Relaxed point defects in InGa3As4 (P-43m)

Each is one defect in a periodic cell, named by the atoms that it adds and removes. Nearby atoms may have rearranged, and its site needn't be the most stable one. Unless it was free, the lattice is the bulk crystal's, which may come from another functional.

One interstitial P atom (As24Ga18In6P, charge -3), loosely relaxed in r2SCAN+rVV10:
49
Lattice="-5.7568 -5.7568 5.7568 -5.7568 5.7568 5.7568 -5.7568 0 -11.5137" pbc="T T T"
As -7.171 1.423 -7.128
In -11.373 -0.024 -5.823
Ga -8.676 2.808 -5.744
As -8.206 -0.78 -5.17
In -5.633 -0.577 -5.139
Ga -8.266 -3.16 -4.974
As -4.374 1.488 -4.187
As -10.203 1.615 -4.166
As -10.195 -4.354 -4.149
P -7.291 -2.803 -2.86
Ga -8.697 -0.039 -2.939
Ga -5.835 2.921 -2.902
Ga -11.693 -2.857 -2.84
Ga -14.42 0.021 -2.835
Ga -2.82 0.125 -2.825
Ga -11.714 2.923 -2.8
As -7.229 1.431 -1.573
As -10.093 -1.502 -1.526
As -7.562 -4.494 -1.356
As -4.044 -1.457 -1.419
As -10.145 4.108 -1.396
As -13.136 1.537 -1.343
In -5.742 -0.063 -0.074
Ga -8.594 2.756 -0.07
Ga -8.855 -2.952 0.018
In -11.547 -0.015 -0.009
As -7.305 -1.574 1.353
As -9.883 1.365 1.444
As -4.307 1.54 1.421
As -7.309 4.303 1.444
As -13.114 -1.457 1.511
As -1.569 -1.403 1.535
Ga -10.873 3.354 2.401
Ga -5.73 -2.763 2.741
Ga -8.546 -0.065 2.839
Ga -5.806 2.912 2.811
Ga -2.958 0.13 2.934
Ga -14.66 -0.171 2.958
As -7.147 -4.15 4.23
As -4.234 -1.552 4.154
As -10.017 -1.494 4.205
As -7.201 1.463 4.237
As -4.288 4.234 4.24
Ga -8.628 -2.841 5.733
In -11.479 -0.013 5.719
In -5.788 5.729 5.717
Ga -8.536 2.845 5.793
As -7.267 -1.4 7.203
As -10.015 1.483 7.214

One interstitial P atom (As24Ga18In6P, charge -1), loosely relaxed in r2SCAN+rVV10:
49
Lattice="-5.7568 -5.7568 5.7568 -5.7568 5.7568 5.7568 -5.7568 0 -11.5137" pbc="T T T"
As -7.234 -1.474 -10.017
As -7.229 1.507 -7.255
In -11.476 5.67 -5.774
Ga -8.732 -2.724 -5.737
In -11.512 -0.028 -5.749
In -5.812 -0.038 -5.736
Ga -8.611 2.881 -5.743
P -10.779 -3.374 -4.762
As -10.014 1.492 -4.273
As -7.298 -1.493 -4.187
Ga -2.836 -0.015 -2.882
Ga -11.514 2.85 -2.9
Ga -5.789 -2.908 -2.837
Ga -11.583 -2.678 -2.754
Ga -8.664 0.028 -2.825
Ga -5.659 2.757 -2.822
As -4.251 -1.508 -1.515
As -13.041 1.586 -1.482
As -7.256 -4.276 -1.398
As -10.038 -1.412 -1.375
As -7.247 1.475 -1.437
As -10.063 4.148 -1.375
In -5.753 -0.061 -0.008
Ga -8.66 -2.873 0.056
In -11.652 0.034 0.079
Ga -8.651 2.81 0.09
As -14.943 0.608 1.076
As -4.238 1.503 1.372
As -9.996 -4.349 1.489
As -7.277 -1.478 1.523
As -7.233 4.221 1.508
As -12.908 -1.651 1.601
As -10.068 1.46 1.556
Ga -2.858 0.102 2.782
Ga -5.715 2.804 2.816
Ga -5.753 -2.821 2.89
Ga -8.651 0.008 2.916
Ga -14.29 -0.23 3.146
As -4.229 -1.34 4.137
As -7.208 -4.284 4.25
As -4.264 4.188 4.186
As -9.988 -1.514 4.28
As -7.231 1.494 4.262
Ga -8.611 2.893 5.748
Ga -8.548 -2.839 5.756
In -11.485 -0.03 5.794
As -10.056 1.56 7.243
As -7.353 -1.342 7.32
Ga -8.719 0.116 8.678

One interstitial P atom (As24Ga18In6P, charge +1), loosely relaxed in r2SCAN+rVV10:
49
Lattice="-5.7568 -5.7568 5.7568 -5.7568 5.7568 5.7568 -5.7568 0 -11.5137" pbc="T T T"
As -7.23 1.467 -7.351
Ga -8.674 -2.637 -5.884
Ga -8.695 2.717 -5.877
In -5.728 0.103 -5.765
In -11.424 -5.726 -5.652
As -10.117 -3.851 -4.294
As -7.242 -1.389 -4.279
As -10.061 1.47 -4.266
As -12.979 4.255 -4.263
Ga -8.658 0.03 -2.856
Ga -11.607 2.77 -2.868
Ga -11.621 -2.645 -2.769
Ga -5.634 -2.624 -2.846
Ga -2.718 0.052 -2.834
Ga -5.645 2.707 -2.821
As -15.779 -1.468 -1.471
As -13.155 1.51 -1.475
As -7.216 -3.852 -1.394
As -10.131 -1.293 -1.388
As -4.159 -1.324 -1.443
As -7.261 1.478 -1.447
As -10.168 4.05 -1.346
Ga -8.766 -2.663 0.098
In -5.758 0.033 0.056
Ga -8.636 2.795 0.106
In -11.729 0.128 0.184
As -12.849 -1.926 1.334
As -9.895 -4.303 1.506
As -4.26 1.569 1.479
As -7.232 4.282 1.477
As -7.271 -1.414 1.556
As -10.073 1.522 1.606
P -13.84 1.237 2.337
Ga -14.368 -0.893 2.845
Ga -2.859 0.044 2.755
Ga -5.76 -2.823 2.873
Ga -8.653 0.047 2.938
Ga -5.751 2.92 2.886
As -4.295 -1.336 4.142
As -10.044 -1.478 4.25
As -7.153 -4.2 4.344
As -7.269 1.558 4.263
In -11.597 0.037 5.662
In -5.8 0.033 5.725
Ga -8.634 2.926 5.749
Ga -8.647 -2.824 5.757
As -7.32 -1.391 7.239
As -10.097 1.548 7.186
Ga -8.746 0.053 8.6

One interstitial P atom (As24Ga18In6P, charge -2, atomic moments summing to 0.5 μB), loosely relaxed in r2SCAN+rVV10:
49
Lattice="-5.7568 -5.7568 5.7568 -5.7568 5.7568 5.7568 -5.7568 0 -11.5137" pbc="T T T"
As -7.18 1.44 -7.131
In -11.413 -0.012 -5.817
Ga -8.672 2.815 -5.707
In -5.746 -0.382 -5.345
As -8.276 -0.857 -5.146
Ga -8.286 -3.235 -4.998
As -4.348 1.475 -4.184
As -10.217 1.618 -4.161
As -10.201 -4.397 -4.124
P -7.343 -2.772 -2.884
Ga -8.745 -0.016 -2.924
Ga -5.82 2.906 -2.888
Ga -11.652 -2.86 -2.83
Ga -14.419 0.01 -2.836
Ga -2.777 0.123 -2.847
Ga -11.728 2.93 -2.798
As -7.233 1.423 -1.572
As -10.085 -1.51 -1.498
As -4.045 -1.43 -1.463
As -7.519 -4.481 -1.356
As -10.136 4.088 -1.377
As -13.132 1.522 -1.35
In -5.736 -0.061 -0.071
Ga -8.568 2.755 -0.052
Ga -8.818 -2.954 0.033
In -11.554 -0.019 0.001
As -7.293 -1.558 1.375
As -9.898 1.387 1.443
As -4.295 1.539 1.421
As -7.276 4.302 1.436
As -13.098 -1.464 1.535
As -1.581 -1.409 1.523
Ga -10.933 3.36 2.39
Ga -5.723 -2.773 2.759
Ga -8.549 -0.045 2.845
Ga -5.789 2.907 2.813
Ga -2.96 0.12 2.927
Ga -14.635 -0.177 2.996
As -7.131 -4.164 4.237
As -9.996 -1.503 4.204
As -4.238 -1.526 4.171
As -7.206 1.478 4.233
As -4.269 4.215 4.245
Ga -8.611 -2.85 5.734
In -11.446 -0.019 5.716
In -5.78 5.702 5.716
Ga -8.555 2.846 5.772
As -7.258 -1.422 7.224
As -10.008 1.487 7.22

One interstitial P atom (As24Ga18In6P, atomic moments summing to 0.5 μB), loosely relaxed in r2SCAN+rVV10:
49
Lattice="-5.7568 -5.7568 5.7568 -5.7568 5.7568 5.7568 -5.7568 0 -11.5137" pbc="T T T"
As -7.235 -1.469 -9.993
As -7.241 1.504 -7.244
Ga -8.67 -2.705 -5.86
In -11.532 0.004 -5.732
In -5.806 -0.029 -5.732
Ga -8.596 2.888 -5.718
P -10.693 -3.489 -4.754
As -10.004 1.495 -4.265
As -7.303 -1.502 -4.214
Ga -2.87 -0.032 -2.887
Ga -11.482 2.871 -2.887
Ga -11.6 -2.719 -2.774
Ga -8.655 0.021 -2.835
Ga -5.642 2.749 -2.808
As -4.265 -1.506 -1.497
As -13.006 1.556 -1.492
As -7.242 -4.264 -1.415
As -10.029 -1.45 -1.42
As -7.245 1.472 -1.445
As -10.045 4.166 -1.368
Ga -8.656 -2.879 0.042
In -5.758 -0.045 0.006
In -11.59 0.004 0.065
Ga -8.628 2.817 0.09
As -14.938 0.56 1.063
As -4.256 1.514 1.414
As -9.997 -4.344 1.484
As -7.286 -1.472 1.515
As -10.049 1.465 1.546
As -7.226 4.231 1.526
As -12.867 -1.653 1.604
Ga -2.867 0.103 2.805
Ga -5.772 -2.824 2.876
Ga -8.651 0.011 2.92
Ga -5.725 2.828 2.864
Ga -11.535 2.854 2.901
Ga -14.237 -0.252 3.158
As -4.273 -1.336 4.148
As -7.29 -4.23 4.218
As -4.261 4.227 4.246
As -10.007 -1.493 4.288
As -7.249 1.505 4.279
In -5.855 5.709 5.658
Ga -8.606 -2.82 5.775
In -11.497 -0.016 5.803
Ga -8.625 2.898 5.769
As -7.344 -1.365 7.318
As -10.054 1.553 7.262
Ga -8.712 0.101 8.679

One interstitial P atom (As24Ga18In6P, charge +2, atomic moments summing to 0.6 μB), loosely relaxed in r2SCAN+rVV10:
49
Lattice="-5.7568 -5.7568 5.7568 -5.7568 5.7568 5.7568 -5.7568 0 -11.5137" pbc="T T T"
As -7.241 -1.482 -10.002
As -7.241 1.496 -7.319
Ga -8.655 -2.657 -5.876
Ga -8.729 2.756 -5.86
In -5.739 0.118 -5.756
In -11.462 -5.741 -5.686
As -10.108 -3.917 -4.271
As -7.235 -1.39 -4.28
As -10.066 1.479 -4.263
Ga -5.626 -2.641 -2.867
Ga -8.645 0.045 -2.871
Ga -11.622 2.776 -2.881
Ga -11.616 -2.658 -2.764
Ga -2.751 0.059 -2.835
Ga -5.656 2.742 -2.796
As -13.147 1.498 -1.479
As -7.234 -3.912 -1.416
As -10.096 -1.314 -1.418
As -4.177 -1.34 -1.442
As -7.257 1.484 -1.449
As -10.189 4.049 -1.333
Ga -8.758 -2.675 0.088
In -5.747 0.044 0.059
In -11.661 0.127 0.121
Ga -8.627 2.798 0.103
As -12.856 -1.862 1.34
As -9.917 -4.277 1.506
As -7.254 -1.425 1.54
As -4.264 1.573 1.496
As -7.248 4.299 1.476
As -10.057 1.509 1.596
P -13.777 1.256 2.269
Ga -2.881 0.05 2.8
Ga -5.763 -2.837 2.876
Ga -14.401 -0.89 2.876
Ga -8.636 0.035 2.925
Ga -5.771 2.924 2.883
As -4.308 -1.356 4.173
As -7.177 -4.195 4.338
As -10.021 -1.476 4.256
As -7.275 1.559 4.261
In -11.553 0.021 5.688
In -5.809 0.044 5.73
Ga -8.644 -2.829 5.773
Ga -8.633 2.928 5.751
As -7.306 -1.402 7.246
As -10.082 1.552 7.195
Ga -8.736 0.043 8.597
As -10.039 -1.46 10.027
